Relaxed point defects in Mo2SeTe3 (P-6m2)

Each is one defect in a periodic cell, named by the atoms that it adds and removes. Nearby atoms may have rearranged, and its site needn't be the most stable one. Unless it was free, the lattice is the bulk crystal's, which may come from another functional.

One interstitial Se atom (Mo36Se19Te54, charge -1, atomic moments summing to 0.9 μB), relaxed in r2SCAN+rVV10:
109
Lattice="10.4365 0 0 5.2183 9.0383 0 0 0 27.8433" pbc="T T T"
Se 1.722 0.931 1.499
Se 5.198 0.93 1.498
Se 8.676 0.929 1.499
Se 3.462 3.94 1.496
Se 6.934 3.941 1.496
Se 10.416 3.94 1.498
Se 5.198 6.953 1.498
Se 8.677 6.953 1.499
Se 12.156 6.954 1.499
Te 8.661 4.745 4.694
Te 12.158 4.747 4.701
Te 6.935 7.776 4.718
Te 10.411 7.815 4.698
Te 13.885 7.776 4.717
Te 10.41 1.742 4.761
Te 3.467 1.772 4.756
Te 6.925 1.764 4.752
Te 5.193 4.762 4.763
Mo 10.407 3.806 6.519
Mo 8.709 6.747 6.484
Mo 5.198 6.79 6.544
Mo 12.125 6.756 6.491
Mo 1.752 0.733 6.554
Mo 8.65 0.73 6.553
Mo 5.203 0.773 6.572
Mo 3.448 3.776 6.575
Mo 6.955 3.767 6.574
Te 10.414 1.754 8.311
Te 7.006 7.718 8.324
Te 13.823 7.722 8.32
Te 10.408 7.765 8.348
Te 3.448 1.756 8.398
Te 6.942 1.751 8.399
Te 5.196 4.784 8.383
Te 8.688 4.784 8.374
Te 12.131 4.782 8.37
Se 0.006 0.001 10.342
Te 3.53 4.235 12.332
Te 6.973 4.237 12.326
Te 10.466 4.237 12.312
Te 8.718 7.268 12.3
Te 12.211 7.262 12.302
Te 1.84 1.299 12.383
Te 5.253 1.254 12.351
Te 8.657 1.301 12.376
Te 5.246 7.265 12.382
Mo 12.213 5.241 14.126
Mo 8.708 5.252 14.125
Mo 10.456 8.248 14.128
Mo 7.009 8.287 14.145
Mo 13.91 8.286 14.144
Mo 10.461 2.234 14.155
Mo 3.539 2.264 14.211
Mo 6.951 2.273 14.215
Mo 5.253 5.217 14.179
Te 10.466 4.259 15.939
Te 12.192 7.247 15.944
Te 5.248 7.277 15.938
Te 8.732 7.255 15.947
Te 1.772 1.243 15.977
Te 5.249 1.203 16.003
Te 8.723 1.243 15.977
Te 3.505 4.273 15.999
Te 7 4.275 16.003
Te 3.496 2.094 19.346
Te 6.976 2.095 19.346
Te 10.454 2.094 19.349
Te 5.235 5.108 19.348
Te 6.975 8.117 19.348
Te 10.454 8.116 19.348
Te 13.93 8.117 19.347
Te 8.718 5.107 19.351
Te 12.19 5.107 19.351
Mo 1.76 1.089 21.159
Mo 5.239 1.089 21.157
Mo 8.717 1.089 21.158
Mo 3.499 4.103 21.159
Mo 6.979 4.104 21.159
Mo 10.457 4.102 21.163
Mo 5.238 7.116 21.16
Mo 8.718 7.116 21.162
Mo 12.195 7.115 21.162
Te 3.493 2.085 22.968
Te 6.971 2.085 22.968
Te 10.45 2.082 22.97
Te 5.232 5.098 22.969
Te 8.71 5.098 22.972
Te 12.191 5.097 22.972
Te 6.971 8.111 22.971
Te 10.45 8.112 22.972
Te 13.929 8.111 22.971
Se 1.72 0.938 26.149
Se 5.198 0.937 26.148
Se 8.677 0.936 26.15
Se 3.458 3.95 26.147
Se 6.938 3.951 26.147
Se 10.416 3.95 26.15
Se 5.198 6.965 26.149
Se 8.677 6.963 26.151
Se 12.156 6.964 26.151
Mo 3.459 1.936 27.743
Mo 6.935 1.936 27.743
Mo 10.414 1.935 27.745
Mo 5.196 4.949 27.742
Mo 8.674 4.948 27.745
Mo 12.155 4.948 27.745
Mo 6.936 7.962 27.745
Mo 10.414 7.962 27.745
Mo 13.894 7.961 27.745

One interstitial Te atom (Mo36Se18Te55, charge -2), relaxed in r2SCAN+rVV10:
109
Lattice="10.4365 0 0 5.2183 9.0383 0 0 0 27.8433" pbc="T T T"
Se 1.725 0.979 1.444
Se 5.2 0.98 1.441
Se 8.678 0.978 1.444
Se 3.464 3.987 1.441
Se 6.936 3.987 1.44
Se 10.418 3.988 1.443
Se 5.2 7 1.444
Se 8.679 7.002 1.443
Se 12.157 7.002 1.444
Te 10.428 8.002 4.548
Te 10.428 1.931 4.599
Te 3.49 1.959 4.623
Te 6.937 1.951 4.615
Te 5.209 4.943 4.617
Te 8.667 4.929 4.552
Te 12.182 4.933 4.558
Te 6.952 7.964 4.583
Te 13.904 7.964 4.582
Mo 8.739 6.933 6.329
Mo 12.125 6.942 6.335
Mo 1.756 0.937 6.405
Mo 5.222 0.942 6.437
Mo 8.677 0.934 6.403
Mo 3.471 3.968 6.439
Mo 6.957 3.957 6.437
Mo 10.424 3.992 6.351
Mo 5.214 6.964 6.398
Te 13.828 7.914 8.149
Te 10.428 1.98 8.164
Te 8.709 4.968 8.217
Te 12.14 4.968 8.219
Te 7.03 7.912 8.153
Te 10.423 7.943 8.213
Te 3.464 1.939 8.258
Te 6.961 1.936 8.262
Te 5.21 4.976 8.258
Te 0.003 0.007 10.358
Te 10.45 4.054 12.448
Te 8.699 7.096 12.448
Te 5.235 1.092 12.49
Te 3.52 4.066 12.488
Te 6.95 4.066 12.491
Te 5.232 7.051 12.537
Te 12.197 7.095 12.451
Te 1.83 1.115 12.556
Te 8.63 1.117 12.552
Mo 10.445 2.066 14.308
Mo 8.705 5.074 14.27
Mo 12.188 5.062 14.267
Mo 6.98 8.096 14.303
Mo 10.437 8.094 14.269
Mo 13.908 8.094 14.301
Mo 3.535 2.09 14.371
Mo 6.92 2.098 14.377
Mo 5.235 5.042 14.357
Te 1.756 1.065 16.12
Te 8.707 1.065 16.12
Te 3.478 4.098 16.147
Te 10.451 4.084 16.087
Te 5.232 7.099 16.107
Te 8.722 7.078 16.087
Te 12.169 7.072 16.078
Te 5.231 1.032 16.157
Te 6.992 4.101 16.153
Te 3.494 2.035 19.394
Te 6.974 2.035 19.394
Te 10.452 2.036 19.397
Te 5.234 5.05 19.395
Te 8.717 5.049 19.399
Te 12.188 5.049 19.398
Te 6.975 8.059 19.396
Te 10.452 8.056 19.399
Te 13.927 8.058 19.396
Mo 1.758 1.032 21.201
Mo 5.238 1.032 21.2
Mo 8.717 1.032 21.201
Mo 3.497 4.047 21.201
Mo 6.978 4.047 21.201
Mo 10.456 4.045 21.206
Mo 5.236 7.06 21.202
Mo 8.716 7.059 21.206
Mo 12.194 7.058 21.206
Te 3.493 2.032 23.006
Te 6.972 2.032 23.006
Te 10.45 2.03 23.01
Te 5.232 5.045 23.007
Te 8.711 5.044 23.011
Te 12.191 5.044 23.011
Te 6.97 8.058 23.01
Te 10.45 8.059 23.011
Te 13.93 8.058 23.01
Se 1.721 0.978 26.104
Se 5.2 0.978 26.102
Se 8.681 0.978 26.105
Se 3.461 3.992 26.103
Se 6.94 3.992 26.103
Se 10.418 3.99 26.106
Se 5.2 7.005 26.104
Se 8.679 7.003 26.106
Se 12.159 7.004 26.107
Mo 3.459 1.98 27.691
Mo 6.936 1.98 27.691
Mo 10.416 1.978 27.695
Mo 5.197 4.992 27.691
Mo 8.675 4.991 27.694
Mo 12.156 4.991 27.695
Mo 6.936 8.006 27.695
Mo 10.415 8.007 27.695
Mo 13.895 8.005 27.696

One interstitial Te atom (Mo36Se18Te55, charge -1, atomic moments summing to 1 μB), loosely relaxed in r2SCAN+rVV10:
109
Lattice="10.4365 0 0 5.2183 9.0383 0 0 0 27.8433" pbc="T T T"
Se 1.723 0.924 1.456
Se 5.204 0.923 1.455
Se 8.679 0.92 1.456
Se 3.464 3.931 1.452
Se 6.936 3.935 1.451
Se 10.421 3.932 1.453
Se 5.203 6.945 1.454
Se 8.681 6.942 1.452
Se 12.156 6.946 1.452
Te 3.485 1.734 4.639
Te 6.928 1.727 4.634
Te 8.675 4.697 4.589
Te 12.161 4.698 4.596
Te 6.954 7.722 4.604
Te 13.887 7.726 4.603
Te 10.419 7.779 4.592
Te 10.424 1.699 4.66
Te 5.205 4.716 4.659
Mo 1.789 0.675 6.433
Mo 8.633 0.677 6.432
Mo 10.415 3.775 6.43
Mo 5.207 6.748 6.431
Mo 8.727 6.693 6.378
Mo 12.124 6.703 6.381
Mo 5.213 0.738 6.469
Mo 3.448 3.732 6.472
Mo 6.971 3.72 6.472
Te 10.426 1.7 8.13
Te 7.028 7.659 8.193
Te 10.418 7.724 8.243
Te 13.815 7.667 8.185
Te 3.458 1.712 8.295
Te 6.95 1.707 8.299
Te 5.205 4.741 8.273
Te 8.694 4.74 8.279
Te 12.143 4.743 8.274
Te 10.438 0.02 10.343
Te 3.518 4.272 12.423
Te 6.963 4.274 12.422
Te 10.453 4.272 12.42
Te 8.709 7.309 12.397
Te 12.202 7.304 12.4
Te 1.845 1.347 12.51
Te 5.246 1.294 12.457
Te 8.631 1.354 12.505
Te 5.233 7.309 12.552
Mo 8.692 5.295 14.226
Mo 12.209 5.281 14.225
Mo 10.446 8.28 14.23
Mo 3.539 2.312 14.319
Mo 6.933 2.322 14.325
Mo 10.452 2.269 14.267
Mo 5.241 5.248 14.271
Mo 7.021 8.335 14.262
Mo 13.877 8.337 14.264
Te 10.456 4.299 16.038
Te 5.237 7.317 16.039
Te 5.24 1.237 16.106
Te 1.77 1.288 16.089
Te 8.707 1.289 16.091
Te 3.497 4.318 16.101
Te 6.983 4.32 16.105
Te 8.729 7.289 16.06
Te 12.175 7.279 16.058
Te 3.494 2.106 19.389
Te 6.972 2.106 19.39
Te 10.452 2.106 19.392
Te 5.233 5.119 19.393
Te 8.715 5.117 19.395
Te 12.187 5.116 19.393
Te 6.971 8.128 19.388
Te 10.451 8.127 19.392
Te 13.927 8.128 19.387
Mo 1.758 1.1 21.193
Mo 5.237 1.101 21.194
Mo 8.715 1.1 21.192
Mo 3.497 4.115 21.195
Mo 6.977 4.115 21.196
Mo 10.455 4.113 21.199
Mo 5.235 7.129 21.195
Mo 8.714 7.127 21.197
Mo 12.194 7.126 21.196
Te 3.492 2.096 23.004
Te 6.971 2.096 23.003
Te 10.449 2.094 23.004
Te 5.231 5.11 23.005
Te 8.71 5.109 23.007
Te 12.19 5.109 23.007
Te 6.969 8.123 23.005
Te 10.449 8.122 23.005
Te 13.928 8.123 23.005
Se 1.72 0.932 26.124
Se 5.204 0.932 26.119
Se 8.68 0.928 26.123
Se 3.461 3.941 26.121
Se 6.939 3.944 26.121
Se 10.42 3.943 26.121
Se 5.203 6.959 26.121
Se 8.679 6.955 26.124
Se 12.157 6.957 26.124
Mo 3.464 1.926 27.709
Mo 6.941 1.93 27.709
Mo 10.415 1.929 27.711
Mo 5.198 4.943 27.707
Mo 8.679 4.937 27.709
Mo 12.159 4.94 27.709
Mo 6.941 7.956 27.712
Mo 10.416 7.958 27.709
Mo 13.897 7.952 27.711

One interstitial Mo atom (Mo37Se18Te54, charge +2), relaxed in r2SCAN+rVV10:
109
Lattice="10.4365 0 0 5.2183 9.0383 0 0 0 27.8433" pbc="T T T"
Se 1.734 1.001 1.599
Se 5.213 1.002 1.599
Se 8.691 1.002 1.599
Se 3.473 4.014 1.599
Se 6.952 4.014 1.599
Se 10.431 4.014 1.599
Se 5.213 7.027 1.599
Se 8.691 7.027 1.599
Se 12.17 7.027 1.6
Te 3.476 2.01 4.945
Te 6.956 2.011 4.946
Te 10.435 2.01 4.946
Te 5.216 5.024 4.945
Te 8.694 5.023 4.948
Te 12.175 5.023 4.947
Te 6.955 8.038 4.947
Te 10.435 8.038 4.947
Te 13.916 8.038 4.947
Mo 1.742 1.013 6.772
Mo 5.219 1.016 6.769
Mo 8.698 1.014 6.771
Mo 3.484 4.021 6.769
Mo 6.954 4.021 6.77
Mo 10.438 4.02 6.768
Mo 5.221 7.035 6.77
Mo 8.696 7.039 6.768
Mo 12.18 7.039 6.767
Te 3.477 2.013 8.589
Te 6.953 2.012 8.587
Te 10.434 2.009 8.586
Te 5.214 5.024 8.587
Te 8.69 5.022 8.571
Te 12.177 5.022 8.573
Te 6.954 8.039 8.585
Te 10.434 8.042 8.574
Te 13.915 8.039 8.583
Te 10.439 4.133 11.932
Te 8.797 6.976 11.924
Te 12.102 6.987 11.9
Te 6.981 4.036 12.049
Te 1.785 1.035 12.101
Te 5.231 0.989 12.108
Te 8.655 1.044 12.087
Te 3.471 4.04 12.097
Te 5.231 6.977 12.075
Mo 3.517 2.04 13.905
Mo 6.928 2.072 13.907
Mo 10.432 2.434 13.906
Mo 5.248 4.973 13.906
Mo 8.721 5.039 13.906
Mo 12.122 5.079 13.906
Mo 7.331 7.81 13.903
Mo 13.535 7.801 13.906
Mo 10.459 7.944 13.906
Mo 15.641 9.021 13.909
Te 1.786 1.033 15.709
Te 5.229 0.989 15.704
Te 8.654 1.043 15.725
Te 3.47 4.038 15.714
Te 5.231 6.977 15.735
Te 6.981 4.037 15.765
Te 10.437 4.133 15.879
Te 8.797 6.975 15.886
Te 12.1 6.985 15.911
Te 3.478 2.006 19.235
Te 6.954 2.006 19.238
Te 10.435 2.004 19.24
Te 5.216 5.018 19.239
Te 6.955 8.033 19.241
Te 13.915 8.032 19.243
Te 8.693 5.018 19.253
Te 12.178 5.016 19.253
Te 10.434 8.036 19.251
Mo 1.743 1.007 21.055
Mo 5.22 1.011 21.057
Mo 8.698 1.008 21.056
Mo 3.484 4.016 21.058
Mo 6.956 4.016 21.057
Mo 10.439 4.016 21.058
Mo 5.221 7.031 21.056
Mo 8.697 7.034 21.059
Mo 12.181 7.034 21.059
Te 3.477 2.006 22.882
Te 6.956 2.007 22.882
Te 10.436 2.005 22.881
Te 5.217 5.019 22.881
Te 8.695 5.019 22.88
Te 12.176 5.019 22.88
Te 6.955 8.034 22.881
Te 10.435 8.034 22.881
Te 13.916 8.033 22.881
Se 1.734 1.001 26.237
Se 5.213 1.001 26.237
Se 8.691 1.001 26.237
Se 3.473 4.014 26.237
Se 6.952 4.014 26.236
Se 10.431 4.014 26.237
Se 5.213 7.027 26.237
Se 8.691 7.027 26.237
Se 12.17 7.027 26.237
Mo 3.472 2.004 27.84
Mo 6.95 2.004 27.84
Mo 10.429 2.004 27.84
Mo 5.211 5.017 27.84
Mo 8.69 5.017 27.84
Mo 12.169 5.017 27.84
Mo 6.951 8.03 27.84
Mo 10.429 8.03 27.84
Mo 13.908 8.03 27.84

One interstitial Mo atom (Mo37Se18Te54, charge +1, atomic moments summing to 0.9 μB), relaxed in r2SCAN+rVV10:
109
Lattice="10.4365 0 0 5.2183 9.0383 0 0 0 27.8433" pbc="T T T"
Se 1.734 1.001 1.599
Se 5.213 1.001 1.599
Se 8.691 1.001 1.599
Se 3.473 4.014 1.599
Se 6.952 4.014 1.599
Se 10.431 4.014 1.599
Se 5.213 7.026 1.599
Se 8.691 7.027 1.599
Se 12.17 7.026 1.599
Te 3.475 2.011 4.939
Te 6.955 2.011 4.939
Te 10.434 2.01 4.941
Te 5.215 5.024 4.939
Te 8.693 5.023 4.941
Te 12.174 5.023 4.94
Te 6.954 8.038 4.941
Te 10.433 8.039 4.94
Te 13.915 8.038 4.941
Mo 1.741 1.013 6.762
Mo 5.218 1.017 6.758
Mo 8.697 1.014 6.761
Mo 3.484 4.021 6.758
Mo 6.954 4.022 6.758
Mo 10.437 4.021 6.757
Mo 5.22 7.035 6.761
Mo 8.696 7.039 6.757
Mo 12.178 7.039 6.756
Te 3.476 2.013 8.581
Te 6.953 2.013 8.579
Te 10.433 2.01 8.577
Te 5.215 5.023 8.578
Te 8.689 5.023 8.561
Te 12.176 5.023 8.561
Te 6.953 8.039 8.576
Te 10.433 8.044 8.562
Te 13.913 8.038 8.574
Te 10.443 4.129 11.934
Te 8.798 6.983 11.929
Te 12.087 6.979 11.908
Te 1.786 1.033 12.117
Te 5.231 0.995 12.102
Te 8.651 1.039 12.098
Te 3.474 4.038 12.094
Te 6.991 4.041 12.066
Te 5.226 6.973 12.09
Mo 3.527 2.045 13.907
Mo 6.928 2.069 13.908
Mo 10.427 2.43 13.908
Mo 5.248 4.969 13.908
Mo 8.765 5.062 13.907
Mo 12.106 5.07 13.907
Mo 7.324 7.806 13.908
Mo 13.524 7.798 13.906
Mo 10.445 7.944 13.907
Mo 15.632 9.015 13.907
Te 1.787 1.033 15.698
Te 5.23 0.995 15.712
Te 8.652 1.038 15.717
Te 3.474 4.037 15.72
Te 6.991 4.041 15.75
Te 5.226 6.974 15.726
Te 10.443 4.129 15.88
Te 8.798 6.982 15.885
Te 12.089 6.98 15.905
Te 3.478 2.006 19.244
Te 6.955 2.007 19.246
Te 10.436 2.004 19.248
Te 5.218 5.017 19.247
Te 6.955 8.032 19.249
Te 8.694 5.017 19.263
Te 12.18 5.017 19.263
Te 10.436 8.038 19.263
Te 13.916 8.032 19.251
Mo 1.743 1.007 21.065
Mo 5.22 1.012 21.068
Mo 8.699 1.008 21.065
Mo 3.486 4.016 21.068
Mo 6.957 4.017 21.068
Mo 10.441 4.016 21.069
Mo 5.222 7.03 21.066
Mo 8.698 7.034 21.069
Mo 12.181 7.034 21.07
Te 3.477 2.007 22.888
Te 6.958 2.007 22.888
Te 10.436 2.006 22.886
Te 5.218 5.02 22.888
Te 8.696 5.019 22.886
Te 12.177 5.019 22.887
Te 6.956 8.034 22.886
Te 10.436 8.035 22.887
Te 13.917 8.034 22.887
Se 1.734 1.001 26.235
Se 5.213 1.001 26.235
Se 8.691 1.001 26.235
Se 3.473 4.014 26.235
Se 6.952 4.013 26.235
Se 10.431 4.014 26.235
Se 5.213 7.026 26.235
Se 8.691 7.026 26.235
Se 12.17 7.026 26.235
Mo 3.472 2.004 27.839
Mo 6.951 2.004 27.839
Mo 10.429 2.004 27.839
Mo 5.211 5.016 27.839
Mo 8.69 5.016 27.839
Mo 12.169 5.017 27.839
Mo 6.951 8.029 27.839
Mo 10.429 8.029 27.839
Mo 13.908 8.029 27.839

Se in place of one Mo atom (Mo35Se19Te54, charge +2, atomic moments summing to 1.5 μB), loosely relaxed in r2SCAN+rVV10:
108
Lattice="10.4365 0 0 5.2183 9.0383 0 0 0 27.8433" pbc="T T T"
Mo 3.475 2.005 -0.001
Mo 6.953 2.005 -0.001
Mo 10.433 2.005 -0.001
Mo 5.214 5.017 -0.001
Mo 8.693 5.017 -0.001
Mo 12.172 5.017 -0.001
Mo 6.954 8.03 -0.001
Mo 10.433 8.03 -0.001
Mo 13.911 8.03 -0.001
Se 1.738 1.003 1.601
Se 5.217 1.003 1.602
Se 8.695 1.003 1.601
Se 3.477 4.016 1.601
Se 6.956 4.015 1.601
Se 10.435 4.015 1.601
Se 5.217 7.028 1.601
Se 8.696 7.028 1.601
Se 12.174 7.028 1.601
Te 3.478 2.008 4.983
Te 6.957 2.008 4.983
Te 10.436 2.005 4.978
Te 5.215 5.019 4.982
Te 8.695 5.019 4.978
Te 12.176 5.02 4.982
Te 6.958 8.031 4.981
Te 10.437 8.032 4.984
Te 13.913 8.031 4.982
Mo 1.741 1.005 6.799
Mo 5.221 1.008 6.801
Mo 8.702 1.005 6.798
Mo 3.48 4.02 6.804
Mo 6.96 4.023 6.801
Mo 10.438 4.018 6.796
Mo 5.222 7.033 6.799
Mo 8.7 7.027 6.8
Mo 12.179 7.029 6.804
Te 3.474 2.006 8.613
Te 6.959 2.009 8.611
Te 10.435 2.007 8.615
Te 5.216 5.022 8.618
Te 8.701 5.016 8.618
Te 12.166 5.015 8.62
Te 6.956 8.029 8.614
Te 10.433 8.031 8.613
Te 13.917 8.032 8.615
Te 1.95 0.98 11.98
Te 5.234 1.004 12.037
Te 8.528 1.041 11.997
Te 12.171 7.069 12.038
Te 3.459 4.057 12.108
Te 6.924 4.063 12.083
Te 8.728 7.033 12.071
Te 5.22 7.071 12.111
Te 10.411 4.032 12.181
Se 10.491 0.992 13.932
Mo 3.597 2.032 13.92
Mo 6.837 2.071 13.92
Mo 5.207 5.049 13.919
Mo 8.639 5.077 13.913
Mo 12.164 5.122 13.911
Mo 7.044 8.048 13.92
Mo 10.467 8.043 13.917
Mo 13.832 8.058 13.922
Te 10.409 3.995 15.599
Te 3.455 4.057 15.726
Te 5.22 7.067 15.73
Te 5.235 1 15.803
Te 6.929 4.065 15.753
Te 8.731 7.026 15.761
Te 12.168 7.058 15.793
Te 1.96 0.97 15.87
Te 8.517 1.027 15.858
Te 3.474 2.004 19.226
Te 6.958 2.007 19.228
Te 10.434 2.005 19.222
Te 5.215 5.02 19.22
Te 8.702 5.012 19.218
Te 12.165 5.012 19.216
Te 6.956 8.026 19.225
Te 10.433 8.028 19.225
Te 13.916 8.028 19.222
Mo 1.74 1.002 21.038
Mo 5.221 1.005 21.036
Mo 8.701 1.002 21.038
Mo 3.478 4.019 21.033
Mo 6.96 4.021 21.036
Mo 10.438 4.015 21.041
Mo 5.221 7.03 21.039
Mo 8.699 7.024 21.037
Mo 12.178 7.026 21.034
Te 3.477 2.006 22.855
Te 6.956 2.006 22.855
Te 10.435 2.001 22.859
Te 5.215 5.016 22.855
Te 8.694 5.016 22.859
Te 12.175 5.017 22.857
Te 6.958 8.028 22.857
Te 10.436 8.029 22.854
Te 13.912 8.028 22.856
Se 1.738 1.002 26.239
Se 5.217 1.003 26.239
Se 8.695 1.003 26.239
Se 3.477 4.016 26.239
Se 6.956 4.015 26.239
Se 10.435 4.015 26.239
Se 5.217 7.028 26.239
Se 8.696 7.028 26.239
Se 12.174 7.028 26.239

Se in place of one Mo atom (Mo35Se19Te54, charge -2), relaxed in r2SCAN+rVV10:
108
Lattice="10.4365 0 0 5.2183 9.0383 0 0 0 27.8433" pbc="T T T"
Mo 3.472 2.004 -0.002
Mo 6.951 2.004 -0.002
Mo 10.43 2.004 -0.002
Mo 5.212 5.017 -0.002
Mo 8.691 5.016 -0.002
Mo 12.169 5.016 -0.002
Mo 6.951 8.029 -0.002
Mo 10.43 8.029 -0.002
Mo 13.909 8.029 -0.002
Se 1.737 1.002 1.598
Se 5.216 1.002 1.598
Se 8.695 1.002 1.598
Se 3.476 4.015 1.598
Se 6.955 4.015 1.598
Se 10.434 4.015 1.598
Se 5.216 7.028 1.598
Se 8.695 7.028 1.598
Se 12.173 7.027 1.598
Te 3.48 2.01 4.966
Te 6.958 2.011 4.966
Te 10.44 2.012 4.967
Te 5.217 5.023 4.961
Te 8.699 5.021 4.964
Te 12.173 5.023 4.966
Te 6.958 8.035 4.966
Te 10.438 8.035 4.967
Te 13.914 8.034 4.964
Mo 1.746 1.008 6.786
Mo 5.224 1.01 6.785
Mo 8.704 1.009 6.781
Mo 3.483 4.027 6.781
Mo 6.959 4.029 6.781
Mo 10.439 4.025 6.789
Mo 5.221 7.033 6.782
Mo 8.7 7.031 6.782
Mo 12.181 7.033 6.785
Te 3.482 2.016 8.6
Te 6.963 2.015 8.599
Te 10.437 2.009 8.606
Te 5.217 5.026 8.609
Te 8.696 5.022 8.613
Te 12.176 5.022 8.612
Te 6.958 8.03 8.604
Te 10.435 8.033 8.603
Te 13.918 8.036 8.605
Te 1.953 0.988 11.98
Te 5.258 0.988 12.005
Te 8.542 1.014 12.015
Te 12.16 7.038 12.04
Te 10.41 4.035 12.093
Te 6.924 4.058 12.098
Te 8.725 7.013 12.121
Te 5.214 7.056 12.107
Te 3.421 4.018 12.152
Se 10.486 1.054 13.916
Mo 3.648 1.945 13.917
Mo 6.815 2.048 13.916
Mo 5.192 5.049 13.917
Mo 8.663 5.023 13.917
Mo 12.106 5.129 13.917
Mo 13.82 8.021 13.917
Mo 7.021 8.072 13.917
Mo 10.492 8.07 13.917
Te 3.421 4.018 15.681
Te 10.411 4.034 15.739
Te 6.923 4.058 15.735
Te 8.725 7.013 15.713
Te 5.214 7.056 15.726
Te 5.258 0.987 15.829
Te 8.542 1.014 15.818
Te 12.16 7.038 15.794
Te 1.953 0.989 15.852
Te 3.481 2.015 19.239
Te 6.962 2.016 19.24
Te 10.438 2.01 19.233
Te 5.216 5.026 19.23
Te 8.695 5.023 19.227
Te 12.176 5.022 19.227
Te 6.957 8.031 19.235
Te 10.435 8.033 19.236
Te 13.918 8.037 19.235
Mo 1.746 1.008 21.054
Mo 5.223 1.01 21.055
Mo 8.703 1.01 21.057
Mo 3.482 4.026 21.058
Mo 6.959 4.029 21.058
Mo 10.438 4.026 21.05
Mo 5.221 7.034 21.057
Mo 8.7 7.031 21.056
Mo 12.18 7.033 21.053
Te 3.48 2.01 22.874
Te 6.958 2.011 22.873
Te 10.44 2.012 22.871
Te 5.217 5.024 22.877
Te 8.698 5.021 22.874
Te 12.173 5.023 22.872
Te 6.958 8.035 22.873
Te 10.437 8.035 22.871
Te 13.914 8.035 22.873
Se 1.737 1.002 26.242
Se 5.216 1.002 26.242
Se 8.695 1.002 26.242
Se 3.476 4.015 26.242
Se 6.955 4.015 26.242
Se 10.434 4.015 26.242
Se 5.216 7.028 26.242
Se 8.695 7.028 26.242
Se 12.173 7.028 26.242

Se in place of one Mo atom (Mo35Se19Te54, charge +1, atomic moments summing to 0.7 μB), relaxed in r2SCAN+rVV10:
108
Lattice="10.4365 0 0 5.2183 9.0383 0 0 0 27.8433" pbc="T T T"
Mo 3.474 2.005 -0.002
Mo 6.953 2.005 -0.002
Mo 10.432 2.005 -0.002
Mo 5.214 5.018 -0.002
Mo 8.693 5.018 -0.002
Mo 12.171 5.018 -0.002
Mo 6.953 8.031 -0.002
Mo 10.432 8.031 -0.002
Mo 13.911 8.031 -0.002
Se 1.736 1.002 1.602
Se 5.215 1.002 1.603
Se 8.693 1.002 1.602
Se 3.475 4.015 1.602
Se 6.954 4.015 1.602
Se 10.433 4.015 1.602
Se 5.215 7.028 1.602
Se 8.694 7.028 1.602
Se 12.172 7.028 1.602
Te 3.478 2.009 4.985
Te 6.957 2.009 4.985
Te 10.436 2.006 4.983
Te 5.217 5.02 4.984
Te 8.696 5.02 4.983
Te 12.175 5.022 4.984
Te 6.959 8.032 4.983
Te 10.437 8.033 4.986
Te 13.913 8.033 4.985
Mo 1.742 1.005 6.804
Mo 5.222 1.008 6.805
Mo 8.7 1.008 6.804
Mo 3.48 4.024 6.807
Mo 6.961 4.023 6.805
Mo 10.439 4.019 6.801
Mo 5.221 7.033 6.801
Mo 8.701 7.03 6.805
Mo 12.178 7.031 6.807
Te 3.477 2.009 8.616
Te 6.957 2.011 8.616
Te 10.436 2.008 8.618
Te 5.217 5.024 8.619
Te 8.702 5.017 8.62
Te 12.167 5.017 8.621
Te 6.956 8.029 8.616
Te 10.434 8.034 8.618
Te 13.918 8.032 8.617
Te 1.938 0.984 11.969
Te 8.532 1.035 11.984
Te 12.175 7.058 12.038
Te 5.228 1.005 12.097
Te 3.474 4.065 12.101
Te 6.921 4.069 12.087
Te 8.725 7.025 12.074
Te 5.224 7.085 12.113
Te 10.419 4.023 12.172
Se 10.481 0.975 13.939
Mo 3.54 2.066 13.923
Mo 6.885 2.091 13.922
Mo 5.198 5.075 13.92
Mo 8.661 5.056 13.911
Mo 12.172 5.1 13.912
Mo 10.467 8.006 13.918
Mo 7.056 8.062 13.923
Mo 13.826 8.064 13.924
Te 10.418 3.967 15.578
Te 5.232 1.002 15.747
Te 3.47 4.067 15.738
Te 5.225 7.081 15.732
Te 6.929 4.071 15.75
Te 8.73 7.012 15.759
Te 12.172 7.044 15.794
Te 1.951 0.97 15.888
Te 8.518 1.016 15.88
Te 3.475 2.006 19.223
Te 6.955 2.007 19.222
Te 10.434 2.004 19.22
Te 5.215 5.021 19.219
Te 8.703 5.012 19.216
Te 12.162 5.012 19.214
Te 6.955 8.024 19.223
Te 10.433 8.03 19.22
Te 13.915 8.026 19.221
Mo 1.741 1.001 21.033
Mo 5.22 1.004 21.032
Mo 8.698 1.003 21.033
Mo 3.477 4.021 21.03
Mo 6.96 4.019 21.032
Mo 10.437 4.014 21.038
Mo 5.22 7.029 21.037
Mo 8.701 7.025 21.033
Mo 12.176 7.026 21.03
Te 3.477 2.006 22.851
Te 6.955 2.005 22.852
Te 10.434 2 22.855
Te 5.215 5.016 22.854
Te 8.694 5.016 22.856
Te 12.174 5.017 22.855
Te 6.958 8.028 22.854
Te 10.435 8.029 22.852
Te 13.91 8.029 22.853
Se 1.736 1.002 26.237
Se 5.215 1.002 26.236
Se 8.693 1.002 26.237
Se 3.475 4.015 26.237
Se 6.954 4.015 26.237
Se 10.433 4.015 26.236
Se 5.215 7.028 26.237
Se 8.694 7.028 26.237
Se 12.172 7.028 26.237
